Relaxed point defects in ReTeSeCl4 (I-4)

Each is one defect in a periodic cell, named by the atoms that it adds and removes. Nearby atoms may have rearranged, and its site needn't be the most stable one. Unless it was free, the lattice is the bulk crystal's, which may come from another functional.

One Re vacancy (Cl32Re7Se8Te8, charge +1), loosely relaxed in r2SCAN+rVV10:
55
Lattice="10.7931 0 0 0 -10.7931 0 0 0 -13.2941" pbc="T T T"
Cl 2.525 -6.709 -13.177
Cl 4.254 -2.934 -13.19
Cl 6.615 -7.888 -13.092
Re 10.511 -1.226 -12.354
Se 9.142 -10.129 -12.083
Se 1.924 -0.355 -12.118
Cl 10.312 -7.079 -11.968
Cl 0.66 -3.524 -12.019
Te 8.692 -3.106 -11.471
Cl 6.756 -1.812 -11.014
Cl 3.83 -8.452 -10.852
Te 1.825 -7.139 -10.949
Cl 7.012 -5.96 -10.103
Cl 3.804 -4.927 -10.14
Cl 10.311 -1.37 -9.898
Cl 0.874 -9.088 -9.839
Cl 7.517 -9.491 -9.055
Cl 3.302 -1.391 -9.081
Te 8.661 -7.513 -8.411
Te 2.132 -3.326 -8.418
Se 4.983 -7.411 -7.98
Se 5.824 -3.489 -8.029
Cl 1.823 -6.221 -7.883
Cl 8.981 -4.715 -7.879
Re 6.729 -5.727 -7.654
Re 4.057 -5.159 -7.671
Cl 8.322 -1.216 -6.908
Cl 2.464 -9.709 -6.787
Cl 1.181 -2.43 -6.479
Cl 9.622 -8.401 -6.449
Re 5.666 -4.095 -5.679
Re 5.103 -6.757 -5.645
Cl 4.654 -1.846 -5.471
Cl 6.136 -8.998 -5.403
Se 7.343 -5.844 -5.306
Se 3.419 -5.007 -5.323
Te 7.444 -2.166 -4.939
Te 3.375 -8.73 -4.848
Cl 9.432 -3.324 -4.331
Cl 1.355 -7.641 -4.164
Cl 9.144 -10.34 -3.53
Cl 1.529 -0.65 -3.549
Cl 4.867 -7.001 -3.19
Cl 5.917 -3.812 -3.23
Cl 8.763 -6.714 -2.306
Cl 2.037 -4.176 -2.296
Te 3.225 -2.167 -1.872
Te 7.558 -8.687 -1.796
Cl 3.579 -10.168 -1.392
Se 10.335 -2.008 -1.362
Se 0.4 -8.935 -1.328
Cl 7.188 -0.677 -1.228
Re 9.461 -10.539 -1.116
Re 1.316 -0.338 -1.105
Cl 7.845 -4.168 -0.097

One Re vacancy (Cl32Re7Se8Te8, charge -1), loosely relaxed in r2SCAN+rVV10:
55
Lattice="10.7931 0 0 0 -10.7931 0 0 0 -13.2941" pbc="T T T"
Cl 2.725 -7.108 -13.268
Cl 6.449 -7.969 -13.179
Cl 4.304 -2.715 -13.139
Re 10.532 -1.123 -12.382
Se 9.057 -10.091 -12.166
Se 1.866 -10.782 -12.082
Cl 0.85 -3.333 -12
Cl 10.235 -7.434 -11.941
Te 8.821 -3.083 -11.52
Te 1.894 -8.095 -11.154
Cl 6.823 -1.891 -10.997
Cl 4.134 -8.967 -10.617
Cl 7.011 -5.948 -10.102
Cl 3.736 -4.994 -10.104
Cl 10.243 -1.358 -9.927
Cl 0.7 -9.224 -9.208
Cl 3.256 -1.422 -9.155
Cl 7.533 -9.439 -9.021
Te 2.113 -3.384 -8.482
Te 8.68 -7.46 -8.407
Se 5.797 -3.465 -8.059
Se 4.972 -7.382 -7.948
Cl 8.968 -4.653 -7.889
Cl 1.806 -6.163 -7.813
Re 6.722 -5.692 -7.66
Re 4.048 -5.134 -7.655
Cl 8.338 -1.173 -6.94
Cl 2.608 -9.711 -6.721
Cl 1.167 -2.429 -6.534
Cl 9.568 -8.298 -6.384
Re 5.681 -4.038 -5.696
Re 5.113 -6.695 -5.62
Cl 4.675 -1.783 -5.503
Cl 6.143 -8.937 -5.359
Se 7.359 -5.782 -5.32
Se 3.436 -4.933 -5.308
Te 7.453 -2.11 -4.96
Te 3.387 -8.651 -4.782
Cl 9.442 -3.266 -4.35
Cl 1.349 -7.537 -4.249
Cl 9.092 -10.3 -3.626
Cl 1.508 -0.601 -3.595
Cl 5.956 -3.73 -3.251
Cl 4.88 -6.884 -3.16
Cl 8.598 -6.731 -2.363
Cl 2.142 -4.159 -2.191
Te 7.439 -8.755 -1.872
Te 3.213 -2.05 -1.83
Cl 3.556 -10.088 -1.462
Se 10.362 -1.955 -1.366
Cl 7.115 -0.729 -1.354
Se 0.29 -8.887 -1.35
Re 9.376 -10.516 -1.174
Re 1.285 -0.238 -1.125
Cl 7.933 -4.2 -0.134

One Re vacancy (Cl32Re7Se8Te8, charge -3, atomic moments summing to 1.8 μB), loosely relaxed in r2SCAN+rVV10:
55
Lattice="10.7931 0 0 0 -10.7931 0 0 0 -13.2941" pbc="T T T"
Cl 2.75 -6.817 -13.275
Cl 4.428 -2.828 -13.196
Cl 6.499 -8.004 -13.021
Re 10.631 -1.283 -12.362
Se 1.944 -0.094 -12.1
Se 9.267 -10.128 -11.977
Cl 1.043 -3.453 -12.047
Cl 9.947 -6.638 -11.813
Te 1.391 -8.04 -11.562
Te 8.916 -3.226 -11.573
Cl 6.939 -2.037 -10.899
Cl 3.743 -8.674 -10.571
Cl 6.93 -5.938 -10.121
Cl 3.714 -4.96 -10.113
Cl 10.356 -1.578 -9.887
Cl 0.416 -9.143 -9.338
Cl 7.429 -9.44 -9.058
Cl 3.263 -1.398 -9.141
Te 8.631 -7.477 -8.503
Te 2.118 -3.383 -8.526
Se 5.791 -3.462 -8.053
Se 4.932 -7.383 -7.986
Cl 1.78 -6.131 -7.85
Cl 8.949 -4.685 -7.922
Re 6.691 -5.707 -7.684
Re 4.035 -5.125 -7.668
Cl 8.353 -1.17 -6.909
Cl 2.475 -9.611 -6.799
Cl 1.175 -2.436 -6.552
Cl 9.491 -8.297 -6.44
Re 5.69 -4.062 -5.698
Re 5.084 -6.713 -5.649
Cl 4.716 -1.787 -5.471
Cl 6.059 -8.986 -5.4
Se 7.347 -5.839 -5.351
Se 3.432 -4.931 -5.321
Te 7.488 -2.151 -4.933
Te 3.29 -8.619 -4.829
Cl 9.473 -3.338 -4.381
Cl 1.297 -7.444 -4.297
Cl 1.581 -0.545 -3.65
Cl 9.17 -10.259 -3.51
Cl 4.859 -6.943 -3.188
Cl 6.006 -3.789 -3.249
Cl 8.599 -6.764 -2.315
Cl 2.203 -4.2 -2.266
Te 3.284 -2.088 -1.839
Te 7.536 -8.835 -1.686
Cl 3.696 -10.165 -1.464
Se 10.445 -2.004 -1.382
Se 0.469 -8.874 -1.124
Cl 7.199 -0.738 -1.144
Re 1.398 -0.317 -1.126
Re 9.52 -10.565 -1.039
Cl 7.869 -4.189 -0.196

One Re vacancy (Cl32Re7Se8Te8, charge -2, atomic moments summing to 0.9 μB), loosely relaxed in r2SCAN+rVV10:
55
Lattice="10.7931 0 0 0 -10.7931 0 0 0 -13.2941" pbc="T T T"
Cl 2.709 -6.827 -13.231
Cl 4.35 -2.781 -13.132
Cl 6.494 -8.027 -13.043
Re 10.592 -1.229 -12.395
Se 9.28 -10.101 -12.067
Cl 0.928 -3.443 -12.064
Se 1.9 -0.086 -12.09
Cl 10.089 -6.718 -11.687
Te 8.902 -3.221 -11.562
Te 1.574 -8.008 -11.341
Cl 6.922 -2.014 -10.962
Cl 3.892 -8.824 -10.625
Cl 6.969 -5.928 -10.124
Cl 3.71 -5 -10.126
Cl 10.315 -1.519 -9.932
Cl 0.5 -9.217 -9.307
Cl 3.214 -1.44 -9.187
Cl 7.531 -9.403 -9.093
Te 8.692 -7.43 -8.466
Te 2.094 -3.423 -8.526
Se 5.772 -3.458 -8.071
Se 4.983 -7.388 -7.984
Cl 8.955 -4.627 -7.919
Cl 1.803 -6.193 -7.849
Re 6.713 -5.684 -7.684
Re 4.04 -5.146 -7.678
Cl 8.308 -1.133 -6.94
Cl 2.565 -9.672 -6.785
Cl 1.15 -2.453 -6.57
Cl 9.535 -8.267 -6.407
Re 5.114 -6.707 -5.651
Re 5.673 -4.044 -5.71
Cl 4.656 -1.79 -5.489
Cl 6.14 -8.956 -5.394
Se 7.359 -5.787 -5.346
Se 3.43 -4.955 -5.332
Te 7.438 -2.1 -4.962
Te 3.372 -8.657 -4.825
Cl 9.44 -3.249 -4.382
Cl 1.357 -7.535 -4.253
Cl 9.15 -10.275 -3.557
Cl 1.563 -0.567 -3.597
Cl 5.975 -3.753 -3.26
Cl 4.883 -6.922 -3.188
Cl 8.575 -6.799 -2.316
Cl 2.222 -4.169 -2.239
Te 3.274 -2.056 -1.816
Te 7.459 -8.833 -1.744
Cl 3.6 -10.095 -1.413
Se 10.411 -2.017 -1.393
Cl 7.145 -0.773 -1.18
Re 9.426 -10.597 -1.131
Se 0.366 -8.889 -1.131
Re 1.317 -0.28 -1.113
Cl 7.914 -4.222 -0.193

One Re vacancy (Cl32Re7Se8Te8, charge -4, atomic moments summing to 1 μB), loosely relaxed in r2SCAN+rVV10:
55
Lattice="10.7931 0 0 0 -10.7931 0 0 0 -13.2941" pbc="T T T"
Cl 2.756 -6.926 -13.229
Cl 6.536 -8.013 -12.978
Re 10.638 -1.373 -12.325
Se 1.975 -0.098 -12.092
Se 9.436 -10.058 -11.968
Cl 1.389 -3.294 -12.016
Cl 10.015 -6.44 -11.835
Te 1.169 -8.233 -11.722
Te 8.818 -3.065 -11.623
Cl 6.723 -1.757 -10.807
Cl 3.676 -8.666 -10.416
Cl 6.95 -5.967 -10.123
Cl 3.738 -4.997 -10.132
Cl 10.359 -1.638 -9.857
Cl 0.325 -9.182 -9.247
Cl 7.436 -9.455 -9.079
Cl 3.253 -1.397 -9.133
Te 2.125 -3.405 -8.596
Te 8.637 -7.503 -8.503
Se 5.795 -3.477 -8.083
Se 4.931 -7.408 -7.999
Cl 1.784 -6.145 -7.879
Cl 8.947 -4.695 -7.924
Re 6.69 -5.725 -7.692
Re 4.039 -5.141 -7.69
Cl 8.355 -1.169 -6.904
Cl 2.461 -9.616 -6.792
Cl 1.162 -2.501 -6.588
Cl 9.448 -8.306 -6.4
Re 5.075 -6.717 -5.657
Re 5.687 -4.071 -5.72
Cl 4.721 -1.79 -5.493
Cl 6.036 -8.999 -5.387
Se 7.339 -5.85 -5.357
Se 3.426 -4.93 -5.344
Te 7.486 -2.168 -4.94
Te 3.27 -8.608 -4.829
Cl 9.471 -3.354 -4.371
Cl 1.279 -7.409 -4.324
Cl 1.529 -0.524 -3.663
Cl 9.152 -10.271 -3.489
Cl 5.992 -3.795 -3.267
Cl 4.852 -6.947 -3.188
Cl 8.62 -6.762 -2.297
Cl 2.182 -4.268 -2.211
Te 3.253 -2.128 -1.861
Te 7.566 -8.848 -1.649
Cl 3.707 -10.222 -1.498
Se 10.436 -2.036 -1.351
Se 0.501 -8.861 -1.154
Re 1.396 -0.352 -1.126
Re 9.559 -10.568 -1.007
Cl 7.22 -0.689 -1.041
Cl 7.849 -4.078 -0.288
Cl 4.57 -2.793 -0.019

One Te vacancy (Cl32Re8Se8Te7, charge -2), loosely relaxed in r2SCAN+rVV10:
55
Lattice="10.7931 0 0 0 -10.7931 0 0 0 -13.2941" pbc="T T T"
Cl 6.363 -7.964 -13.062
Cl 4.33 -2.687 -13.036
Re 0.34 -9.245 -12.332
Cl 2.214 -7.736 -12.271
Re 10.601 -1.164 -12.294
Cl 9.845 -7.158 -12.135
Cl 0.938 -3.35 -12.047
Se 2.031 -0.18 -11.953
Se 8.915 -10.226 -11.935
Te 8.854 -3.12 -11.501
Cl 6.897 -1.923 -10.913
Cl 4.828 -10.268 -10.402
Cl 6.986 -5.786 -10.173
Cl 3.616 -4.95 -10.124
Cl 0.48 -9.041 -9.907
Cl 10.337 -1.452 -9.835
Cl 3.183 -1.527 -9.171
Cl 7.537 -9.22 -9.123
Te 8.735 -7.303 -8.527
Te 2.007 -3.446 -8.441
Se 5.002 -7.351 -8.129
Se 5.678 -3.417 -8.063
Cl 1.835 -6.342 -7.854
Cl 8.875 -4.429 -7.902
Re 6.698 -5.616 -7.735
Re 3.995 -5.161 -7.702
Cl 2.606 -9.734 -7.005
Cl 8.224 -1.084 -6.883
Cl 9.636 -8.2 -6.525
Cl 1.166 -2.462 -6.432
Re 5.121 -6.753 -5.755
Re 5.616 -4.068 -5.715
Cl 6.197 -8.979 -5.541
Se 7.337 -5.783 -5.4
Se 3.402 -5.051 -5.351
Cl 4.568 -1.83 -5.443
Te 3.423 -8.761 -5.034
Te 7.353 -2.104 -4.936
Cl 1.405 -7.657 -4.419
Cl 9.366 -3.228 -4.327
Cl 9.145 -10.223 -3.455
Cl 1.612 -0.489 -3.491
Cl 4.857 -7.043 -3.295
Cl 5.885 -3.812 -3.254
Cl 8.459 -6.696 -2.367
Cl 2.252 -4.017 -2.214
Te 7.434 -8.755 -1.704
Te 3.304 -1.915 -1.713
Se 0.386 -8.7 -1.397
Cl 3.617 -9.949 -1.343
Se 10.446 -1.839 -1.323
Cl 7.24 -0.699 -1.15
Re 9.486 -10.41 -0.991
Re 1.372 -0.125 -1.016
Cl 7.927 -4.123 -0.156

One Te vacancy (Cl32Re8Se8Te7, charge -1, atomic moments summing to 0.9 μB), loosely relaxed in r2SCAN+rVV10:
55
Lattice="10.7931 0 0 0 -10.7931 0 0 0 -13.2941" pbc="T T T"
Cl 6.394 -7.889 -13.126
Cl 4.391 -2.712 -13.05
Re 0.37 -9.195 -12.305
Cl 2.153 -7.609 -12.239
Re 10.622 -1.149 -12.232
Cl 9.781 -7.176 -12.141
Cl 0.91 -3.346 -11.973
Se 8.958 -10.19 -11.904
Se 2.083 -0.106 -11.915
Te 8.877 -3.121 -11.478
Cl 4.346 -10.108 -11.219
Cl 6.88 -1.988 -10.889
Cl 6.916 -5.836 -10.196
Cl 3.65 -4.912 -10.109
Cl 0.474 -8.977 -9.878
Cl 10.347 -1.411 -9.797
Cl 7.434 -9.399 -9.081
Cl 3.162 -1.479 -9.095
Te 8.624 -7.405 -8.591
Te 2.022 -3.44 -8.42
Se 4.939 -7.359 -8.11
Cl 8.915 -4.612 -7.971
Se 5.726 -3.436 -8.037
Cl 1.785 -6.219 -7.847
Re 6.679 -5.669 -7.744
Re 4.004 -5.144 -7.68
Cl 2.52 -9.714 -6.975
Cl 8.28 -1.135 -6.839
Cl 9.65 -8.266 -6.64
Cl 1.103 -2.499 -6.437
Re 5.108 -6.774 -5.745
Re 5.65 -4.099 -5.697
Cl 6.156 -9.011 -5.55
Se 7.349 -5.847 -5.413
Cl 4.596 -1.868 -5.422
Se 3.426 -5.038 -5.325
Te 3.372 -8.743 -5.008
Te 7.394 -2.148 -4.893
Cl 1.362 -7.613 -4.432
Cl 9.389 -3.276 -4.266
Cl 9.207 -10.249 -3.408
Cl 1.619 -0.486 -3.439
Cl 4.879 -7.068 -3.297
Cl 5.922 -3.856 -3.239
Cl 8.555 -6.683 -2.345
Cl 2.248 -3.948 -2.189
Te 7.507 -8.731 -1.727
Te 3.362 -1.894 -1.71
Cl 3.625 -9.873 -1.351
Se 0.425 -8.688 -1.387
Se 10.514 -1.832 -1.262
Cl 7.311 -0.7 -1.107
Re 9.542 -10.408 -0.953
Re 1.435 -0.096 -0.975
Cl 8.012 -4.125 -0.142

One Te vacancy (Cl32Re8Se8Te7, charge +1, atomic moments summing to 0.9 μB), loosely relaxed in r2SCAN+rVV10:
55
Lattice="10.7931 0 0 0 -10.7931 0 0 0 -13.2941" pbc="T T T"
Cl 6.407 -8.012 -13.102
Cl 4.379 -2.761 -12.982
Re 0.257 -9.31 -12.296
Cl 9.876 -7.251 -12.2
Re 10.621 -1.233 -12.205
Cl 2.299 -7.762 -12.076
Se 8.879 -10.33 -11.914
Cl 0.892 -3.427 -11.935
Se 2.043 -0.248 -11.945
Te 8.884 -3.202 -11.392
Cl 6.886 -2.058 -10.831
Cl 7.009 -5.878 -10.128
Cl 3.781 -4.948 -10.09
Cl 0.536 -9.055 -9.94
Cl 10.395 -1.434 -9.77
Cl 7.569 -9.465 -8.979
Cl 3.29 -1.447 -9.036
Te 8.72 -7.456 -8.484
Te 2.13 -3.427 -8.407
Se 5.031 -7.394 -8.05
Se 5.804 -3.46 -7.979
Cl 1.856 -6.208 -7.856
Cl 8.986 -4.641 -7.889
Re 6.764 -5.689 -7.682
Re 4.083 -5.177 -7.655
Cl 2.508 -9.704 -6.923
Cl 8.397 -1.188 -6.739
Cl 9.754 -8.293 -6.548
Cl 1.186 -2.522 -6.441
Re 5.15 -6.798 -5.687
Re 5.724 -4.138 -5.641
Cl 6.174 -9.041 -5.476
Cl 4.714 -1.888 -5.376
Se 7.404 -5.901 -5.342
Se 3.478 -5.039 -5.301
Te 3.384 -8.755 -4.959
Te 7.493 -2.218 -4.82
Cl 1.4 -7.588 -4.355
Cl 9.472 -3.393 -4.216
Cl 9.194 -10.361 -3.408
Cl 1.611 -0.646 -3.409
Cl 4.9 -7.079 -3.245
Cl 5.96 -3.915 -3.187
Cl 8.591 -6.805 -2.29
Cl 2.24 -4.18 -2.061
Te 7.476 -8.825 -1.749
Te 3.347 -2.054 -1.675
Se 0.416 -8.852 -1.421
Cl 3.629 -10.079 -1.311
Se 10.429 -1.968 -1.229
Cl 7.276 -0.805 -1.124
Re 9.495 -10.519 -0.969
Re 1.377 -0.271 -0.985
Cl 2.368 -6.237 -0.151
Cl 8.034 -4.225 -0.045

One Se vacancy (Cl32Re8Se7Te8, charge -2, atomic moments summing to 1.9 μB), loosely relaxed in r2SCAN+rVV10:
55
Lattice="10.7931 0 0 0 -10.7931 0 0 0 -13.2941" pbc="T T T"
Cl 6.629 -7.83 -13.267
Cl 4.423 -2.876 -13.139
Cl 10.137 -7.237 -12.629
Re 0.226 -9.51 -12.421
Re 10.502 -1.363 -12.234
Se 8.778 -10.396 -12.003
Cl 0.781 -3.606 -11.904
Se 1.934 -0.379 -11.896
Te 1.969 -7.503 -11.823
Te 8.795 -3.288 -11.431
Cl 4.021 -8.521 -11.041
Cl 6.752 -2.179 -10.851
Cl 6.923 -5.97 -10.078
Cl 3.745 -4.806 -10.05
Cl 0.433 -8.923 -9.917
Cl 10.251 -1.529 -9.749
Cl 7.362 -9.515 -8.942
Cl 3.365 -1.28 -8.881
Te 8.553 -7.532 -8.421
Te 2.148 -3.257 -8.368
Se 4.858 -7.353 -7.981
Cl 8.938 -4.757 -7.85
Se 5.82 -3.455 -7.94
Cl 1.741 -6.024 -7.832
Re 6.665 -5.729 -7.627
Re 4.026 -5.086 -7.607
Cl 2.272 -9.542 -6.761
Cl 8.346 -1.219 -6.779
Cl 9.567 -8.364 -6.451
Cl 1.185 -2.401 -6.382
Re 5.041 -6.754 -5.631
Re 5.678 -4.107 -5.602
Cl 6.018 -9.023 -5.449
Se 7.309 -5.907 -5.29
Se 3.411 -4.966 -5.259
Cl 4.716 -1.837 -5.346
Te 3.233 -8.643 -4.787
Te 7.493 -2.217 -4.8
Cl 9.468 -3.434 -4.297
Cl 1.301 -7.489 -4.074
Cl 9.419 -10.271 -3.445
Cl 1.579 -0.531 -3.43
Cl 4.854 -7.037 -3.19
Cl 5.975 -3.872 -3.158
Cl 8.941 -6.767 -2.493
Cl 2.34 -3.948 -2.424
Te 7.747 -8.777 -1.86
Te 3.371 -1.896 -1.744
Cl 7.119 -0.74 -1.427
Cl 3.369 -9.832 -1.264
Se 10.399 -2.101 -1.274
Re 9.506 -10.634 -1.006
Re 1.288 -0.335 -0.947
Cl 2.94 -6.545 -0.467
Cl 7.917 -4.395 -0.038

One Se vacancy (Cl32Re8Se7Te8, charge -1, atomic moments summing to 0.9 μB), loosely relaxed in r2SCAN+rVV10:
55
Lattice="10.7931 0 0 0 -10.7931 0 0 0 -13.2941" pbc="T T T"
Cl 6.609 -7.848 -13.231
Cl 4.358 -2.853 -13.083
Cl 10.219 -7.286 -12.762
Re 0.268 -9.518 -12.426
Re 10.514 -1.354 -12.243
Se 8.81 -10.368 -11.989
Cl 0.774 -3.595 -11.908
Se 1.961 -0.406 -11.915
Te 2.051 -7.524 -11.81
Te 8.781 -3.279 -11.429
Cl 4.052 -8.573 -11.015
Cl 6.759 -2.138 -10.892
Cl 6.93 -5.955 -10.082
Cl 3.736 -4.809 -10.05
Cl 0.473 -8.911 -9.956
Cl 10.269 -1.515 -9.774
Cl 7.376 -9.503 -8.939
Cl 3.33 -1.278 -8.899
Te 8.557 -7.517 -8.4
Te 2.133 -3.263 -8.353
Se 4.867 -7.342 -7.981
Cl 8.937 -4.735 -7.855
Se 5.808 -3.44 -7.949
Cl 1.742 -6.029 -7.825
Re 6.666 -5.709 -7.631
Re 4.022 -5.08 -7.608
Cl 2.278 -9.539 -6.774
Cl 8.358 -1.21 -6.79
Cl 9.564 -8.35 -6.431
Cl 1.18 -2.397 -6.37
Re 5.048 -6.739 -5.634
Re 5.672 -4.089 -5.609
Cl 6.028 -9.006 -5.45
Cl 4.704 -1.821 -5.352
Se 7.311 -5.881 -5.296
Se 3.411 -4.956 -5.259
Te 3.242 -8.63 -4.813
Te 7.486 -2.201 -4.824
Cl 9.457 -3.414 -4.286
Cl 1.307 -7.477 -4.092
Cl 9.373 -10.288 -3.422
Cl 1.553 -0.484 -3.394
Cl 4.857 -7.024 -3.193
Cl 5.963 -3.852 -3.163
Cl 8.843 -6.844 -2.489
Cl 2.291 -3.975 -2.363
Te 7.644 -8.813 -1.848
Te 3.35 -1.941 -1.724
Cl 7.137 -0.795 -1.356
Se 10.427 -2.104 -1.281
Cl 3.382 -9.884 -1.242
Re 9.476 -10.669 -1.006
Re 1.262 -0.279 -0.961
Cl 3.03 -6.623 -0.466
Cl 7.943 -4.371 -0.059

One Se vacancy (Cl32Re8Se7Te8, charge -3, atomic moments summing to 1 μB), relaxed in r2SCAN+rVV10:
55
Lattice="10.7931 0 0 0 -10.7931 0 0 0 -13.2941" pbc="T T T"
Cl 4.324 -2.822 -13.108
Cl 6.707 -7.903 -12.995
Cl 10.136 -7.234 -12.536
Re 0.139 -9.551 -12.391
Re 10.441 -1.398 -12.292
Se 8.693 -10.455 -12.026
Cl 0.751 -3.643 -11.985
Se 1.867 -0.404 -11.928
Te 1.913 -7.578 -11.721
Te 8.773 -3.374 -11.525
Cl 3.98 -8.617 -10.963
Cl 6.716 -2.301 -10.906
Cl 6.922 -5.945 -10.039
Cl 3.749 -4.849 -10.04
Cl 0.37 -9.041 -9.858
Cl 10.2 -1.611 -9.799
Cl 7.425 -9.444 -8.974
Cl 3.282 -1.342 -8.923
Te 8.602 -7.465 -8.392
Te 2.106 -3.338 -8.375
Se 4.921 -7.367 -7.942
Se 5.783 -3.446 -7.912
Cl 1.752 -6.1 -7.832
Cl 8.935 -4.68 -7.826
Re 6.682 -5.694 -7.581
Re 4.023 -5.12 -7.583
Cl 2.35 -9.572 -6.82
Cl 8.202 -1.138 -6.801
Cl 9.645 -8.325 -6.467
Cl 1.094 -2.465 -6.42
Re 5.09 -6.764 -5.6
Re 5.63 -4.088 -5.578
Cl 6.248 -8.941 -5.444
Cl 4.543 -1.858 -5.363
Se 7.327 -5.827 -5.224
Se 3.394 -5.035 -5.236
Te 3.33 -8.725 -4.809
Te 7.363 -2.095 -4.782
Cl 9.342 -3.254 -4.3
Cl 1.387 -7.605 -4.063
Cl 9.339 -10.257 -3.454
Cl 1.545 -0.527 -3.454
Cl 4.875 -7.091 -3.169
Cl 9.809 -6.357 -3.138
Cl 5.892 -3.836 -3.144
Cl 2.321 -3.894 -2.411
Te 8.028 -8.486 -1.66
Te 3.32 -1.829 -1.743
Cl 7.254 -1.107 -1.365
Cl 3.237 -9.714 -1.283
Se 10.373 -2.082 -1.339
Re 9.416 -10.619 -1.034
Re 1.211 -0.29 -0.973
Cl 2.879 -6.485 -0.295
Cl 7.939 -4.501 -0.134

One Cl vacancy (Cl31Re8Se8Te8, charge -1), relaxed in r2SCAN+rVV10:
55
Lattice="10.7931 0 0 0 -10.7931 0 0 0 -13.2941" pbc="T T T"
Cl 6.606 -7.781 -13.155
Cl 4.139 -3.078 -13.051
Re 0.33 -9.494 -12.273
Re 10.447 -1.335 -12.31
Cl 0.566 -3.621 -12.078
Se 8.836 -10.312 -11.976
Cl 10.185 -7.216 -12.034
Se 1.926 -0.526 -11.908
Te 8.611 -3.191 -11.548
Te 2.168 -7.638 -11.443
Cl 4.122 -8.903 -10.974
Cl 6.642 -1.95 -11.031
Cl 3.881 -5.172 -10.158
Cl 7.018 -6.025 -10.125
Cl 10.151 -1.605 -9.873
Cl 0.552 -9.26 -9.817
Cl 7.495 -9.458 -9.026
Cl 3.45 -1.194 -8.796
Te 8.646 -7.463 -8.415
Se 5.779 -3.482 -8.102
Te 2.158 -3.113 -8.09
Se 4.9 -7.379 -7.976
Cl 8.938 -4.675 -7.936
Cl 1.742 -6.032 -7.824
Re 6.69 -5.717 -7.688
Re 4.015 -5.103 -7.691
Cl 8.333 -1.158 -6.985
Cl 2.368 -9.604 -6.719
Cl 9.597 -8.363 -6.434
Re 5.696 -4.048 -5.725
Re 5.096 -6.708 -5.649
Cl 4.731 -1.789 -5.478
Cl 6.045 -8.992 -5.37
Se 7.352 -5.822 -5.354
Se 3.45 -4.917 -5.34
Te 7.504 -2.135 -5.005
Te 3.276 -8.556 -4.818
Cl 9.549 -3.267 -4.486
Cl 1.299 -7.342 -4.248
Cl 9.271 -10.191 -3.469
Cl 1.633 -0.58 -3.427
Cl 5.99 -3.754 -3.266
Cl 4.877 -6.91 -3.177
Cl 8.839 -6.659 -2.339
Cl 1.982 -4.137 -2.296
Te 7.628 -8.638 -1.812
Te 3.208 -2.18 -1.724
Se 10.321 -1.94 -1.368
Se 0.529 -8.849 -1.312
Cl 7.218 -0.612 -1.286
Cl 3.629 -10.201 -1.173
Re 9.498 -10.46 -1.015
Re 1.342 -0.339 -0.974
Cl 7.752 -4.18 -0.228
Cl 3.008 -6.628 -0.113

One Cl vacancy (Cl31Re8Se8Te8, charge -3), loosely relaxed in r2SCAN+rVV10:
55
Lattice="10.7931 0 0 0 -10.7931 0 0 0 -13.2941" pbc="T T T"
Cl 6.434 -7.961 -13.161
Cl 2.948 -6.395 -13.105
Cl 4.295 -2.779 -13.049
Re 0.318 -9.356 -12.502
Re 10.505 -1.226 -12.35
Cl 10.094 -7.118 -12.145
Cl 0.767 -3.474 -12.067
Se 8.891 -10.218 -12.005
Se 1.94 -0.283 -12.05
Te 8.81 -3.158 -11.461
Te 1.872 -7.752 -11.264
Cl 6.798 -2.03 -10.863
Cl 3.966 -8.867 -10.825
Cl 3.81 -5.011 -10.075
Cl 6.987 -6.058 -10.049
Cl 10.343 -1.41 -9.864
Cl 3.532 -1.51 -9.359
Cl 7.45 -9.606 -8.911
Te 2.223 -3.361 -8.528
Te 8.614 -7.596 -8.365
Se 5.882 -3.541 -7.967
Se 4.887 -7.427 -7.901
Cl 1.753 -6.03 -7.792
Cl 8.995 -4.837 -7.811
Re 6.699 -5.806 -7.579
Re 4.057 -5.136 -7.607
Cl 3.213 -10 -7.131
Cl 8.378 -1.254 -6.821
Cl 1.233 -2.293 -6.651
Cl 9.769 -8.407 -6.462
Re 4.975 -6.799 -5.564
Re 5.709 -4.146 -5.619
Cl 4.767 -1.857 -5.415
Cl 6.102 -8.967 -5.327
Te 2.613 -8.315 -5.35
Se 3.425 -4.926 -5.254
Se 7.29 -5.972 -5.228
Te 7.497 -2.255 -4.852
Cl 9.517 -3.428 -4.332
Cl 1.222 -6.582 -3.851
Cl 9.1 -10.319 -3.557
Cl 1.602 -0.673 -3.554
Cl 5.981 -3.838 -3.16
Cl 4.862 -6.951 -3.135
Cl 8.614 -6.738 -2.289
Cl 2.202 -4.081 -2.259
Te 7.446 -8.764 -1.85
Te 3.267 -2.026 -1.77
Se 0.386 -8.835 -1.567
Cl 3.518 -9.999 -1.398
Se 10.327 -1.953 -1.376
Cl 7.116 -0.709 -1.206
Re 9.418 -10.491 -1.105
Re 1.3 -0.271 -1.123
Cl 7.89 -4.257 -0.055
